Relaxed structures from a DFT study of the N vacancy at the threading edge (a-type) dislocation in AlN (P63mc)

They can include metastable forms and reference structures, such as a clean host or a free molecule. Learned potentials proposed many of the starting structures, and made any amorphous part.

The defect in the dipole's cell (Al340N339, charge -2, net moment 1 μB), relaxed in r2SCAN:
679
Lattice="26.4386 0 -0.0002 1.6211 26.9622 -0.0001 0 0 9.9566" pbc="T T T"
Al 20.072 21.631 0.028
N 8.969 9.054 1.824
N 22.152 16.291 1.841
N 19.26 16.412 1.845
N 23.358 19.075 1.837
N 18.936 0.149 1.9
N 22.209 0.136 1.898
N 15.612 0.33 1.902
N 25.537 0.294 1.893
N 2.416 0.467 1.894
N 12.288 0.545 1.9
N 5.721 0.625 1.898
N 8.999 0.671 1.9
N 20.58 2.801 1.895
N 23.816 2.833 1.895
N 17.342 2.868 1.899
N 0.664 2.966 1.895
N 14.043 3.044 1.902
N 3.981 3.138 1.898
N 7.338 3.327 1.902
N 10.688 3.28 1.903
N 19.017 5.497 1.894
N 22.19 5.476 1.892
N 25.379 5.536 1.894
N 15.818 5.604 1.9
N 2.173 5.677 1.899
N 12.542 5.816 1.908
N 5.474 5.897 1.908
N 8.967 6.25 1.933
N 20.655 8.179 1.882
N 23.715 8.195 1.883
N 17.611 8.256 1.884
N 26.765 8.302 1.885
N 14.618 8.425 1.883
N 3.323 8.494 1.881
N 11.735 8.703 1.862
N 6.19 8.78 1.857
N 19.196 10.935 1.872
N 22.177 10.891 1.871
N 25.156 10.97 1.875
N 16.25 11.096 1.876
N 1.663 11.152 1.878
N 13.35 11.335 1.874
N 4.568 11.394 1.873
N 7.471 11.622 1.86
N 10.465 11.598 1.861
N 20.694 13.605 1.853
N 23.64 13.635 1.862
N 17.77 13.764 1.865
N 26.561 13.819 1.872
N 3.035 14.045 1.876
N 14.869 14.001 1.873
N 5.968 14.239 1.873
N 11.952 14.215 1.872
N 8.964 14.297 1.871
N 25.035 16.467 1.854
N 1.503 16.707 1.872
N 16.383 16.672 1.862
N 4.454 16.885 1.876
N 13.452 16.866 1.873
N 7.453 16.976 1.877
N 10.466 16.97 1.876
N 18.074 19.31 1.861
N 26.299 19.352 1.864
N 2.863 19.524 1.877
N 15.057 19.513 1.874
N 5.905 19.633 1.881
N 12.023 19.631 1.881
N 8.966 19.671 1.882
N 20.042 21.844 1.893
N 24.338 21.903 1.859
N 16.853 22.087 1.885
N 27.529 22.103 1.881
N 4.249 22.241 1.885
N 7.403 22.322 1.888
N 10.549 22.328 1.888
N 13.694 22.25 1.888
N 22.211 24.359 1.903
N 18.782 24.578 1.9
N 25.621 24.585 1.888
N 2.494 24.771 1.889
N 15.461 24.799 1.895
N 5.755 24.914 1.892
N 12.207 24.945 1.895
N 8.985 24.983 1.894
Al 20.673 15.389 2.443
Al 24.91 18.245 2.447
Al 18.427 21.094 2.444
Al 22.195 1.944 2.473
Al 18.95 1.955 2.474
Al 15.663 2.121 2.478
Al 25.484 2.082 2.475
Al 2.355 2.252 2.476
Al 12.336 2.341 2.479
Al 5.688 2.424 2.476
Al 9.007 2.48 2.478
Al 20.596 4.598 2.477
Al 23.792 4.63 2.477
Al 17.397 4.665 2.479
Al 0.585 4.754 2.479
Al 14.147 4.832 2.484
Al 3.864 4.921 2.482
Al 7.243 5.12 2.496
Al 10.818 5.057 2.512
Al 19.107 7.295 2.48
Al 22.187 7.273 2.478
Al 25.272 7.333 2.481
Al 16.052 7.399 2.483
Al 1.898 7.466 2.484
Al 13.053 7.586 2.488
Al 4.89 7.655 2.486
Al 10.205 7.898 2.491
Al 7.695 7.951 2.496
Al 20.673 9.975 2.475
Al 23.686 9.991 2.476
Al 17.677 10.055 2.477
Al 26.681 10.1 2.479
Al 14.725 10.228 2.478
Al 3.196 10.29 2.48
Al 6.095 10.548 2.478
Al 11.822 10.487 2.476
Al 8.963 10.752 2.476
Al 19.193 12.728 2.467
Al 22.17 12.68 2.467
Al 25.143 12.763 2.472
Al 16.259 12.899 2.471
Al 1.64 12.951 2.476
Al 13.353 13.132 2.475
Al 4.557 13.18 2.478
Al 7.48 13.371 2.481
Al 10.443 13.352 2.48
Al 23.625 15.42 2.459
Al 17.765 15.57 2.456
Al 26.546 15.615 2.471
Al 3.025 15.84 2.475
Al 14.873 15.806 2.472
Al 5.975 16.014 2.48
Al 11.941 15.994 2.478
Al 8.962 16.068 2.48
Al 21.92 18.07 2.467
Al 19.474 18.234 2.467
Al 1.41 18.502 2.468
Al 16.514 18.474 2.451
Al 4.41 18.67 2.475
Al 13.518 18.655 2.472
Al 7.446 18.757 2.477
Al 10.49 18.752 2.477
Al 23.052 20.742 2.534
Al 26.017 21.125 2.459
Al 2.707 21.305 2.469
Al 15.245 21.296 2.468
Al 5.846 21.418 2.473
Al 12.109 21.416 2.474
Al 8.979 21.456 2.475
Al 20.403 23.543 2.454
Al 23.984 23.669 2.455
Al 17.075 23.856 2.464
Al 27.326 23.876 2.464
Al 4.156 24.024 2.469
Al 13.808 24.034 2.471
Al 7.385 24.111 2.473
Al 10.591 24.116 2.473
Al 22.181 26.194 2.466
Al 18.859 26.355 2.471
Al 25.527 26.369 2.468
Al 2.415 26.551 2.471
Al 15.535 26.584 2.474
Al 5.719 26.703 2.472
Al 12.245 26.74 2.474
Al 8.99 26.779 2.474
N 10.238 7.816 4.346
N 7.665 7.855 4.346
N 8.959 10.721 4.333
N 20.669 15.342 4.322
N 23.654 15.377 4.336
N 17.736 15.525 4.342
N 25.003 18.208 4.317
N 16.428 18.446 4.339
N 23.048 20.755 4.334
N 18.301 21.091 4.345
N 18.948 1.985 4.388
N 22.201 1.971 4.385
N 25.489 2.113 4.383
N 15.657 2.154 4.39
N 2.358 2.283 4.385
N 12.324 2.376 4.394
N 5.69 2.452 4.391
N 9.004 2.506 4.393
N 20.599 4.612 4.382
N 23.795 4.646 4.381
N 17.399 4.682 4.385
N 0.583 4.773 4.382
N 3.858 4.943 4.387
N 14.146 4.855 4.39
N 7.246 5.146 4.396
N 10.781 5.102 4.397
N 19.111 7.291 4.373
N 22.188 7.271 4.372
N 25.269 7.33 4.372
N 16.063 7.389 4.373
N 1.884 7.457 4.371
N 4.856 7.629 4.365
N 13.08 7.562 4.368
N 17.67 10.034 4.365
N 20.672 9.958 4.364
N 23.691 9.975 4.365
N 26.689 10.082 4.367
N 14.715 10.203 4.367
N 3.202 10.268 4.367
N 6.098 10.518 4.356
N 11.815 10.456 4.359
N 19.18 12.697 4.353
N 22.175 12.652 4.353
N 25.161 12.734 4.358
N 1.66 12.924 4.365
N 16.237 12.867 4.361
N 13.332 13.103 4.364
N 4.572 13.156 4.364
N 7.485 13.349 4.355
N 10.43 13.328 4.355
N 26.575 15.581 4.358
N 3.046 15.816 4.365
N 14.847 15.773 4.362
N 5.985 15.997 4.364
N 11.923 15.972 4.363
N 8.958 16.053 4.363
N 22.104 18 4.379
N 19.289 18.166 4.398
N 1.448 18.483 4.36
N 13.481 18.639 4.364
N 4.425 18.659 4.367
N 10.477 18.744 4.369
N 7.447 18.75 4.37
N 26.039 21.13 4.365
N 2.717 21.31 4.374
N 15.211 21.299 4.374
N 5.848 21.424 4.376
N 12.096 21.42 4.377
N 8.975 21.462 4.377
N 20.433 23.614 4.382
N 23.995 23.7 4.376
N 17.059 23.902 4.385
N 27.33 23.903 4.379
N 4.159 24.045 4.38
N 7.384 24.128 4.381
N 10.586 24.133 4.382
N 13.797 24.058 4.383
N 22.185 26.234 4.391
N 18.856 26.398 4.389
N 25.534 26.409 4.381
N 2.419 26.585 4.382
N 15.523 26.624 4.389
N 5.722 26.731 4.385
N 8.989 26.802 4.386
N 12.237 26.767 4.388
Al 12.554 5.822 4.945
Al 5.457 5.904 4.94
Al 8.967 6.302 4.865
Al 8.966 8.995 4.946
Al 22.143 16.264 4.938
Al 19.264 16.397 4.934
Al 23.47 19.061 4.912
Al 17.975 19.319 4.942
Al 24.328 21.899 4.931
Al 18.927 0.161 4.96
Al 22.201 0.152 4.957
Al 15.619 0.342 4.965
Al 25.531 0.319 4.96
Al 2.413 0.493 4.963
Al 5.722 0.644 4.962
Al 12.293 0.563 4.963
Al 9.003 0.685 4.962
Al 20.577 2.811 4.962
Al 23.814 2.849 4.96
Al 17.341 2.882 4.963
Al 0.66 2.989 4.961
Al 14.047 3.062 4.962
Al 3.978 3.161 4.961
Al 7.338 3.347 4.955
Al 10.69 3.304 4.956
Al 19.021 5.503 4.962
Al 22.189 5.483 4.962
Al 25.372 5.546 4.961
Al 15.829 5.611 4.96
Al 2.16 5.688 4.957
Al 20.655 8.178 4.964
Al 23.713 8.194 4.964
Al 17.615 8.25 4.965
Al 26.759 8.297 4.965
Al 14.625 8.411 4.967
Al 3.314 8.479 4.967
Al 6.194 8.743 4.959
Al 11.734 8.671 4.959
Al 19.19 10.927 4.962
Al 22.176 10.885 4.962
Al 25.159 10.96 4.964
Al 1.669 11.136 4.966
Al 16.244 11.083 4.964
Al 13.341 11.316 4.964
Al 4.578 11.373 4.966
Al 7.48 11.595 4.965
Al 10.454 11.571 4.964
Al 20.687 13.599 4.954
Al 23.643 13.623 4.957
Al 17.76 13.755 4.955
Al 26.57 13.8 4.961
Al 3.047 14.026 4.965
Al 14.859 13.984 4.961
Al 5.98 14.222 4.967
Al 11.941 14.197 4.965
Al 8.964 14.283 4.966
Al 25.039 16.45 4.952
Al 1.51 16.689 4.961
Al 16.385 16.662 4.953
Al 4.462 16.871 4.967
Al 13.449 16.852 4.964
Al 7.457 16.967 4.968
Al 10.466 16.96 4.967
Al 26.322 19.337 4.952
Al 2.87 19.516 4.964
Al 15.039 19.504 4.96
Al 5.908 19.63 4.968
Al 12.021 19.626 4.967
Al 8.968 19.669 4.968
Al 19.983 21.804 5
Al 16.854 22.1 4.966
Al 27.52 22.11 4.957
Al 4.246 22.25 4.965
Al 7.404 22.33 4.966
Al 10.554 22.334 4.966
Al 13.703 22.255 4.966
Al 22.176 24.37 4.955
Al 18.802 24.572 4.976
Al 25.603 24.609 4.957
Al 2.485 24.794 4.962
Al 15.474 24.814 4.965
Al 5.754 24.932 4.964
Al 8.989 24.996 4.964
Al 12.215 24.957 4.964
Al 20.764 19.078 5.105
N 11.735 8.703 6.84
N 6.19 8.78 6.835
N 8.969 9.054 6.802
N 19.195 10.93 6.849
N 22.178 10.885 6.849
N 7.472 11.621 6.838
N 10.465 11.598 6.839
N 20.694 13.594 6.833
N 23.649 13.616 6.837
N 17.767 13.756 6.841
N 26.567 13.809 6.849
N 11.952 14.214 6.85
N 8.964 14.297 6.849
N 22.167 16.215 6.798
N 19.263 16.364 6.802
N 25.053 16.452 6.838
N 16.383 16.674 6.846
N 23.538 19.027 6.765
N 17.945 19.331 6.815
N 26.36 19.352 6.845
N 19.917 21.924 6.812
N 24.375 21.908 6.824
N 22.208 0.136 6.876
N 18.935 0.152 6.879
N 15.608 0.339 6.88
N 25.537 0.295 6.872
N 2.417 0.468 6.872
N 12.286 0.548 6.878
N 5.721 0.625 6.876
N 8.999 0.672 6.878
N 20.58 2.801 6.873
N 23.816 2.832 6.874
N 17.341 2.869 6.877
N 0.664 2.966 6.874
N 14.042 3.047 6.88
N 3.981 3.138 6.876
N 7.338 3.327 6.88
N 10.688 3.281 6.881
N 19.017 5.497 6.872
N 22.19 5.475 6.87
N 25.379 5.535 6.872
N 15.818 5.604 6.878
N 2.173 5.676 6.877
N 12.541 5.817 6.887
N 5.474 5.897 6.886
N 8.967 6.25 6.911
N 20.654 8.177 6.861
N 23.716 8.193 6.861
N 17.611 8.254 6.862
N 26.766 8.299 6.863
N 14.617 8.424 6.861
N 3.324 8.492 6.859
N 25.159 10.963 6.853
N 1.665 11.148 6.856
N 16.25 11.094 6.854
N 13.35 11.335 6.852
N 4.569 11.393 6.851
N 3.037 14.043 6.854
N 14.869 14 6.851
N 5.97 14.239 6.851
N 1.513 16.704 6.851
N 4.46 16.885 6.854
N 13.449 16.865 6.852
N 7.455 16.976 6.855
N 10.465 16.97 6.855
N 2.887 19.527 6.853
N 15.013 19.516 6.85
N 5.912 19.635 6.858
N 12.008 19.632 6.858
N 8.964 19.672 6.86
N 16.821 22.099 6.856
N 27.541 22.107 6.854
N 4.254 22.243 6.862
N 7.403 22.324 6.865
N 10.545 22.33 6.866
N 13.683 22.255 6.863
N 22.208 24.354 6.883
N 18.766 24.605 6.886
N 25.622 24.586 6.869
N 2.495 24.773 6.867
N 15.455 24.806 6.873
N 5.755 24.915 6.87
N 12.205 24.948 6.872
N 8.985 24.984 6.872
N 20.795 19.021 6.99
Al 19.191 12.721 7.446
Al 22.172 12.671 7.446
Al 20.677 15.367 7.44
Al 23.65 15.385 7.447
Al 17.757 15.55 7.445
Al 26.563 15.601 7.449
Al 14.868 15.803 7.449
Al 22.183 17.949 7.387
Al 19.25 18.143 7.374
Al 18.377 21.097 7.437
Al 26.043 21.125 7.442
Al 2.716 21.307 7.446
Al 15.226 21.299 7.447
Al 23.985 23.658 7.439
Al 17.067 23.862 7.446
Al 27.328 23.877 7.442
Al 4.157 24.025 7.447
Al 13.804 24.037 7.449
Al 22.18 26.192 7.446
Al 25.527 26.369 7.447
Al 2.415 26.552 7.449
Al 22.195 1.943 7.452
Al 18.951 1.956 7.453
Al 15.661 2.125 7.457
Al 25.484 2.082 7.453
Al 2.356 2.252 7.454
Al 12.335 2.343 7.458
Al 5.688 2.425 7.455
Al 9.007 2.481 7.456
Al 20.597 4.598 7.455
Al 23.792 4.63 7.455
Al 17.398 4.666 7.457
Al 0.585 4.753 7.457
Al 14.147 4.833 7.462
Al 3.865 4.921 7.46
Al 7.242 5.12 7.474
Al 10.817 5.058 7.49
Al 19.107 7.294 7.458
Al 22.187 7.272 7.457
Al 25.272 7.331 7.459
Al 16.052 7.399 7.462
Al 1.899 7.465 7.463
Al 13.053 7.587 7.466
Al 4.891 7.655 7.465
Al 10.205 7.898 7.469
Al 7.696 7.951 7.474
Al 20.673 9.972 7.453
Al 23.687 9.987 7.455
Al 17.676 10.053 7.456
Al 26.684 10.096 7.458
Al 14.724 10.227 7.457
Al 3.198 10.288 7.458
Al 6.096 10.547 7.456
Al 11.822 10.487 7.455
Al 8.963 10.751 7.454
Al 25.15 12.751 7.452
Al 1.646 12.946 7.455
Al 16.256 12.895 7.451
Al 13.352 13.131 7.454
Al 4.559 13.179 7.456
Al 7.48 13.37 7.459
Al 10.443 13.351 7.458
Al 3.034 15.836 7.454
Al 5.978 16.012 7.458
Al 11.938 15.992 7.457
Al 8.962 16.067 7.459
Al 25.013 18.227 7.459
Al 1.451 18.5 7.451
Al 16.445 18.483 7.457
Al 4.424 18.67 7.455
Al 13.492 18.655 7.455
Al 7.448 18.757 7.456
Al 10.482 18.752 7.456
Al 23.155 20.668 7.458
Al 5.848 21.419 7.451
Al 12.102 21.417 7.451
Al 8.978 21.457 7.453
Al 20.381 23.55 7.463
Al 7.385 24.112 7.451
Al 10.589 24.118 7.452
Al 18.854 26.37 7.459
Al 15.532 26.588 7.453
Al 5.719 26.704 7.451
Al 12.244 26.741 7.453
Al 8.99 26.78 7.452
Al 20.774 19.315 9.149
N 22.121 17.991 9.246
N 19.273 18.14 9.236
N 23.139 20.723 9.235
N 1.883 7.457 9.349
N 4.856 7.629 9.343
N 13.08 7.561 9.346
N 10.238 7.816 9.325
N 7.665 7.855 9.324
N 17.67 10.035 9.344
N 20.672 9.959 9.342
N 23.69 9.976 9.343
N 26.688 10.082 9.346
N 14.716 10.203 9.346
N 3.202 10.268 9.346
N 6.098 10.518 9.335
N 11.815 10.457 9.338
N 8.96 10.721 9.311
N 19.182 12.698 9.332
N 22.174 12.654 9.331
N 25.158 12.737 9.339
N 1.66 12.923 9.344
N 16.24 12.869 9.34
N 13.333 13.103 9.342
N 4.572 13.156 9.342
N 7.485 13.349 9.334
N 10.43 13.328 9.334
N 20.67 15.351 9.315
N 23.641 15.384 9.325
N 17.746 15.528 9.328
N 26.574 15.579 9.335
N 3.045 15.816 9.344
N 14.848 15.773 9.338
N 5.985 15.996 9.343
N 11.924 15.972 9.342
N 8.958 16.053 9.342
N 24.989 18.21 9.34
N 1.446 18.483 9.343
N 16.441 18.451 9.348
N 13.485 18.64 9.347
N 4.425 18.659 9.348
N 10.477 18.744 9.349
N 7.447 18.75 9.349
N 18.256 21.091 9.337
N 26.062 21.137 9.347
N 18.948 1.982 9.367
N 22.2 1.97 9.364
N 25.489 2.113 9.361
N 15.658 2.151 9.369
N 2.358 2.284 9.363
N 12.324 2.376 9.372
N 5.689 2.452 9.369
N 9.004 2.506 9.371
N 20.599 4.612 9.36
N 23.794 4.646 9.359
N 17.399 4.681 9.363
N 0.583 4.773 9.36
N 3.858 4.943 9.366
N 14.146 4.854 9.369
N 7.246 5.146 9.374
N 10.781 5.102 9.376
N 19.111 7.29 9.351
N 22.188 7.271 9.351
N 25.269 7.33 9.351
N 16.063 7.389 9.351
N 2.723 21.311 9.352
N 15.193 21.302 9.353
N 5.849 21.423 9.355
N 12.09 21.42 9.355
N 8.974 21.461 9.355
N 20.439 23.583 9.382
N 23.999 23.692 9.358
N 17.053 23.9 9.364
N 27.334 23.904 9.357
N 4.16 24.046 9.359
N 7.384 24.128 9.36
N 10.584 24.134 9.361
N 13.794 24.06 9.362
N 22.185 26.229 9.369
N 18.858 26.389 9.375
N 25.534 26.408 9.36
N 2.42 26.587 9.36
N 15.522 26.625 9.368
N 5.722 26.732 9.363
N 8.989 26.803 9.365
N 12.237 26.768 9.366
Al 8.967 6.303 9.844
Al 22.2 0.149 9.934
Al 18.928 0.156 9.938
Al 15.621 0.337 9.944
Al 25.531 0.319 9.938
Al 2.413 0.493 9.941
Al 5.722 0.644 9.941
Al 12.293 0.562 9.942
Al 9.003 0.686 9.941
Al 20.577 2.81 9.94
Al 23.813 2.849 9.939
Al 17.341 2.88 9.941
Al 0.66 2.989 9.94
Al 14.048 3.06 9.941
Al 3.978 3.162 9.939
Al 7.338 3.347 9.934
Al 10.69 3.304 9.935
Al 19.021 5.503 9.941
Al 22.189 5.483 9.941
Al 25.372 5.546 9.939
Al 15.829 5.61 9.938
Al 2.159 5.688 9.936
Al 12.555 5.822 9.924
Al 5.457 5.904 9.919
Al 20.655 8.178 9.942
Al 23.712 8.194 9.943
Al 17.615 8.251 9.944
Al 26.759 8.297 9.944
Al 14.626 8.411 9.946
Al 3.314 8.479 9.945
Al 6.194 8.743 9.937
Al 11.734 8.671 9.938
Al 8.966 8.996 9.924
Al 19.191 10.929 9.941
Al 22.175 10.887 9.941
Al 25.158 10.961 9.944
Al 1.669 11.136 9.945
Al 16.245 11.084 9.943
Al 13.341 11.316 9.943
Al 4.578 11.373 9.945
Al 7.48 11.595 9.943
Al 10.454 11.571 9.943
Al 20.687 13.605 9.934
Al 23.638 13.629 9.94
Al 17.765 13.76 9.937
Al 26.569 13.8 9.942
Al 3.046 14.026 9.944
Al 14.861 13.985 9.94
Al 5.98 14.222 9.946
Al 11.942 14.197 9.944
Al 8.965 14.283 9.945
Al 22.13 16.304 9.933
Al 19.275 16.436 9.924
Al 25.037 16.445 9.934
Al 1.507 16.689 9.941
Al 16.387 16.659 9.932
Al 4.461 16.871 9.946
Al 13.452 16.852 9.943
Al 7.457 16.966 9.947
Al 10.467 16.96 9.946
Al 23.412 19.063 9.924
Al 18.043 19.309 9.931
Al 26.314 19.344 9.933
Al 2.868 19.517 9.945
Al 15.048 19.509 9.945
Al 5.907 19.63 9.947
Al 12.023 19.626 9.947
Al 8.968 19.669 9.948
Al 24.337 21.886 9.903
Al 16.842 22.096 9.943
Al 27.531 22.113 9.939
Al 4.249 22.25 9.943
Al 7.404 22.33 9.945
Al 10.552 22.334 9.945
Al 13.696 22.256 9.945
Al 22.171 24.357 9.928
Al 18.813 24.541 9.943
Al 25.604 24.606 9.932
Al 2.487 24.795 9.94
Al 15.474 24.813 9.942
Al 5.754 24.932 9.942
Al 8.989 24.996 9.943
Al 12.214 24.958 9.943
